Relaxed structures: Fddd RuAl2(001) on P63/mmc MoTe2(0001)

4 cells of RuAl2(001) on 7 of MoTe2(0001), with [1-10] along [5-4-10]; the film is strained by +2.0% and −0.2% in the plane and −0.1% along its normal. The learned potential PET-MAD placed the film on the substrate, for up to three pairs of terminations. DFT then relaxed up to 6 Å on each side of the interface, with the rest of the substrate held and the rest of the film rigid, and the same atoms of each slab alone.

The interface (88 Al, 28 Mo, 44 Ru and 56 Te atoms), relaxed in r2SCAN+rVV10:
216
Lattice="-1.7729 9.2123 0 -7.0916 -6.1415 0 0 0 64" pbc="T T F"
Te -7.097 -2.047 7.247
Te -3.551 -2.047 7.247
Te -5.324 1.024 7.247
Te -1.778 1.024 7.247
Te -7.097 4.094 7.247
Te -3.551 4.094 7.247
Te -1.778 7.165 7.247
Mo -7.099 -4.094 9.036
Mo -5.326 -1.023 9.036
Mo -1.78 -1.023 9.036
Mo -7.099 2.048 9.036
Mo -3.553 2.048 9.036
Mo -5.326 5.119 9.036
Mo -1.78 5.119 9.036
Te -7.098 -2.047 10.83
Te -3.552 -2.047 10.83
Te -5.325 1.023 10.83
Te -1.779 1.023 10.83
Te -7.098 4.094 10.83
Te -3.552 4.094 10.83
Te -1.779 7.165 10.83
Te -7.092 -4.094 14.308
Te -5.319 -1.024 14.308
Te -1.773 -1.024 14.308
Te -7.092 2.047 14.308
Te -3.546 2.047 14.308
Te -5.319 5.118 14.308
Te -1.773 5.118 14.308
Mo -7.092 -2.047 16.103
Mo -3.546 -2.047 16.103
Mo -5.319 1.024 16.103
Mo -1.773 1.024 16.103
Mo -7.092 4.094 16.103
Mo -3.546 4.094 16.103
Mo -1.773 7.165 16.103
Te -7.092 -4.094 17.898
Te -5.319 -1.024 17.898
Te -1.773 -1.024 17.898
Te -7.092 2.047 17.898
Te -3.546 2.047 17.898
Te -5.319 5.118 17.898
Te -1.773 5.118 17.898
Te -7.092 -2.047 21.427
Te -3.546 -2.047 21.427
Te -5.319 1.024 21.427
Te -1.773 1.024 21.427
Te -7.092 4.094 21.427
Te -3.546 4.094 21.427
Te -1.773 7.165 21.427
Mo -7.092 -4.094 23.223
Mo -5.319 -1.024 23.223
Mo -1.773 -1.024 23.223
Mo -7.092 2.047 23.223
Mo -3.546 2.047 23.223
Mo -5.319 5.118 23.223
Mo -1.773 5.118 23.223
Te -7.092 -2.047 25.018
Te -3.546 -2.047 25.018
Te -5.319 1.024 25.018
Te -1.773 1.024 25.018
Te -7.092 4.094 25.018
Te -3.546 4.094 25.018
Te -1.773 7.165 25.018
Te -5.302 5.108 28.428
Te -7.124 -4.14 28.527
Te -5.352 -1.029 28.49
Te -1.754 -0.969 28.532
Te -7.059 1.999 28.496
Te -3.478 2.024 28.527
Te -1.735 5.148 28.502
Mo -3.544 -2.049 30.222
Mo -7.083 4.063 30.238
Mo -3.513 4.095 30.242
Mo -7.1 -2.113 30.306
Mo -5.25 1.025 30.305
Mo -1.783 7.197 30.317
Mo -1.763 1.024 30.432
Te -5.31 5.118 31.917
Te -5.324 -1.072 32.017
Te -7.032 2.024 32.038
Te -1.757 5.149 32.065
Te -6.952 -4.196 32.197
Te -1.907 -1.095 32.196
Te -3.521 2.206 32.196
Al -5.372 5.161 34.683
Ru -6.324 -4.549 34.807
Al -5.296 -2.042 34.753
Ru -2.591 -1.479 34.822
Al -6.187 2.549 34.777
Ru -3.546 2.976 34.812
Al -0.916 3.652 34.839
Al -2.684 5.596 34.786
Ru -7.096 0.037 34.92
Al -4.5 0.51 34.857
Al -1.787 1.007 34.894
Al -1.748 8.247 34.878
Al -7.128 -3.6 37.018
Ru -4.431 -3.062 36.974
Al -6.192 -0.996 36.991
Al -3.544 -0.526 37.019
Ru -0.898 0.021 37.046
Al -7.989 0.994 37.042
Ru -5.331 1.568 37.033
Al -2.686 2.1 37.042
Al -7.106 3.627 36.985
Al -4.473 4.09 36.956
Ru -1.806 4.607 37.015
Al -3.53 6.698 37.001
Al -5.753 -3.275 39.189
Al -7.564 -1.296 39.19
Ru -4.893 -0.758 39.19
Al -2.214 -0.206 39.21
Al -6.649 1.332 39.208
Al -4.021 1.771 39.208
Ru -1.339 2.321 39.204
Al -8.433 3.32 39.199
Ru -5.773 3.863 39.189
Al -3.123 4.39 39.187
Al -4.899 6.386 39.187
Ru -2.234 6.923 39.202
Ru -6.663 -2.286 41.381
Al -3.993 -1.743 41.38
Al -5.785 0.24 41.38
Ru -3.118 0.784 41.381
Al -0.447 1.327 41.38
Ru -7.55 2.32 41.381
Al -4.879 2.863 41.38
Al -2.239 3.311 41.38
Al -6.672 4.846 41.38
Ru -4.004 5.391 41.381
Al -1.333 5.933 41.38
Al -3.126 7.917 41.38
Ru -6.219 -4.592 43.571
Al -5.342 -2.064 43.571
Ru -2.674 -1.521 43.571
Ru -7.106 0.014 43.571
Al -4.436 0.561 43.571
Al -1.797 1.007 43.571
Al -6.229 2.542 43.571
Ru -3.56 3.085 43.571
Al -0.891 3.631 43.571
Al -5.323 5.167 43.571
Al -2.683 5.613 43.571
Al -1.777 8.238 43.571
Al -7.115 -3.599 45.76
Ru -4.447 -3.054 45.761
Al -6.209 -0.976 45.76
Al -3.569 -0.528 45.76
Ru -0.901 0.017 45.761
Al -8.001 1.008 45.76
Ru -5.334 1.552 45.761
Al -2.663 2.095 45.76
Al -7.095 3.63 45.76
Al -4.456 4.078 45.76
Ru -1.788 4.623 45.761
Al -3.549 6.701 45.76
Al -5.766 -3.278 47.951
Al -7.559 -1.296 47.951
Ru -4.89 -0.753 47.951
Al -2.22 -0.207 47.951
Al -6.653 1.328 47.951
Al -4.013 1.774 47.951
Ru -1.344 2.317 47.951
Al -8.445 3.31 47.951
Ru -5.776 3.853 47.951
Al -3.107 4.399 47.951
Al -4.899 6.38 47.951
Ru -2.23 6.924 47.951
Ru -6.663 -2.286 50.142
Al -3.993 -1.743 50.141
Al -5.785 0.24 50.141
Ru -3.118 0.784 50.142
Al -0.447 1.327 50.141
Ru -7.55 2.32 50.142
Al -4.879 2.863 50.141
Al -2.239 3.311 50.141
Al -6.672 4.846 50.141
Ru -4.004 5.391 50.142
Al -1.333 5.933 50.141
Al -3.126 7.917 50.141
Ru -6.22 -4.592 52.298
Al -5.347 -2.062 52.325
Ru -2.675 -1.521 52.298
Ru -7.107 0.014 52.298
Al -4.432 0.56 52.326
Al -1.801 1.009 52.325
Al -6.234 2.544 52.325
Ru -3.561 3.085 52.298
Al -0.886 3.63 52.326
Al -5.318 5.166 52.326
Al -2.688 5.615 52.325
Al -1.773 8.236 52.326
Ru -4.449 -3.06 54.449
Ru -0.903 0.011 54.449
Ru -5.336 1.546 54.449
Ru -1.79 4.617 54.449
Al -7.109 -3.602 54.524
Al -6.222 -0.981 54.524
Al -3.564 -0.531 54.524
Al -7.996 1.004 54.524
Al -2.676 2.09 54.524
Al -7.108 3.626 54.524
Al -4.45 4.075 54.524
Al -3.562 6.696 54.524
Ru -4.891 -0.757 56.584
Ru -1.345 2.314 56.584
Ru -5.778 3.849 56.584
Ru -2.232 6.92 56.584
Al -5.741 -3.309 56.776
Al -7.588 -1.278 56.779
Al -2.195 -0.238 56.776
Al -6.628 1.298 56.776
Al -4.043 1.793 56.779
Al -8.475 3.329 56.779
Al -3.082 4.368 56.776
Al -4.929 6.399 56.779

The strained slab of Fddd RuAl2(001) alone (88 Al and 44 Ru atoms), relaxed in r2SCAN+rVV10:
132
Lattice="-1.7729 9.2123 0 -7.0916 -6.1415 0 0 0 35.84" pbc="T T F"
Al -5.296 -2.04 6.913
Al -4.465 0.534 6.913
Al -1.75 1.03 6.913
Al -6.183 2.566 6.913
Al -0.919 3.605 6.913
Al -5.351 5.14 6.913
Al -2.637 5.637 6.913
Al -1.805 8.211 6.913
Ru -6.21 -4.591 7.055
Ru -2.664 -1.521 7.055
Ru -7.096 0.015 7.055
Ru -3.55 3.086 7.055
Al -7.115 -3.592 9.154
Ru -4.436 -3.055 9.185
Al -6.189 -0.985 9.153
Al -3.569 -0.521 9.154
Ru -0.89 0.015 9.185
Al -8.001 1.015 9.154
Ru -5.323 1.551 9.185
Al -2.643 2.086 9.153
Al -7.075 3.621 9.153
Al -4.455 4.086 9.154
Ru -1.777 4.621 9.185
Al -3.53 6.692 9.153
Al -5.754 -3.278 11.352
Al -7.551 -1.295 11.351
Ru -4.88 -0.752 11.359
Al -2.209 -0.207 11.352
Al -6.641 1.328 11.352
Al -4.005 1.775 11.351
Ru -1.334 2.319 11.359
Al -8.437 3.311 11.351
Ru -5.766 3.854 11.359
Al -3.095 4.399 11.352
Al -4.891 6.382 11.351
Ru -2.22 6.925 11.359
Ru -6.653 -2.286 13.539
Al -3.982 -1.744 13.538
Al -5.775 0.24 13.538
Ru -3.107 0.784 13.539
Al -0.437 1.327 13.538
Ru -7.54 2.32 13.539
Al -4.869 2.863 13.538
Al -2.229 3.311 13.538
Al -6.662 4.846 13.538
Ru -3.994 5.39 13.539
Al -1.323 5.933 13.538
Al -3.116 7.917 13.538
Ru -6.209 -4.592 15.729
Al -5.332 -2.064 15.729
Ru -2.663 -1.521 15.729
Ru -7.096 0.014 15.729
Al -4.426 0.561 15.729
Al -1.786 1.007 15.729
Al -6.219 2.542 15.729
Ru -3.55 3.085 15.729
Al -0.881 3.631 15.729
Al -5.313 5.167 15.729
Al -2.673 5.613 15.729
Al -1.767 8.238 15.729
Al -7.105 -3.599 17.919
Ru -4.437 -3.054 17.92
Al -6.199 -0.976 17.918
Al -3.559 -0.528 17.919
Ru -0.891 0.017 17.92
Al -7.991 1.008 17.919
Ru -5.324 1.552 17.92
Al -2.653 2.095 17.918
Al -7.085 3.63 17.918
Al -4.446 4.078 17.919
Ru -1.778 4.623 17.92
Al -3.539 6.701 17.918
Al -5.756 -3.278 20.11
Al -7.548 -1.297 20.109
Ru -4.88 -0.753 20.109
Al -2.21 -0.207 20.11
Al -6.643 1.328 20.11
Al -4.003 1.774 20.109
Ru -1.334 2.317 20.109
Al -8.435 3.31 20.109
Ru -5.766 3.853 20.109
Al -3.097 4.399 20.11
Al -4.889 6.38 20.109
Ru -2.22 6.923 20.109
Ru -6.653 -2.286 22.3
Al -3.982 -1.744 22.299
Al -5.775 0.24 22.299
Ru -3.107 0.784 22.3
Al -0.437 1.327 22.299
Ru -7.54 2.32 22.3
Al -4.869 2.863 22.299
Al -2.229 3.311 22.299
Al -6.662 4.846 22.299
Ru -3.994 5.39 22.3
Al -1.323 5.933 22.299
Al -3.116 7.917 22.299
Ru -6.21 -4.592 24.457
Al -5.337 -2.062 24.483
Ru -2.664 -1.521 24.457
Ru -7.097 0.014 24.457
Al -4.422 0.559 24.484
Al -1.791 1.009 24.483
Al -6.223 2.544 24.483
Ru -3.551 3.085 24.457
Al -0.876 3.63 24.484
Al -5.308 5.166 24.484
Al -2.678 5.615 24.483
Al -1.762 8.236 24.484
Ru -4.439 -3.06 26.607
Ru -0.893 0.011 26.607
Ru -5.326 1.546 26.607
Ru -1.78 4.617 26.607
Al -7.099 -3.602 26.682
Al -6.212 -0.981 26.682
Al -3.554 -0.531 26.682
Al -7.986 1.004 26.682
Al -2.666 2.09 26.682
Al -7.098 3.625 26.682
Al -4.44 4.075 26.682
Al -3.552 6.696 26.682
Ru -4.881 -0.757 28.742
Ru -1.335 2.314 28.742
Ru -5.768 3.849 28.742
Ru -2.222 6.92 28.742
Al -5.731 -3.309 28.934
Al -7.578 -1.278 28.938
Al -2.185 -0.238 28.934
Al -6.617 1.297 28.934
Al -4.033 1.793 28.938
Al -8.465 3.328 28.938
Al -3.072 4.368 28.934
Al -4.919 6.399 28.938
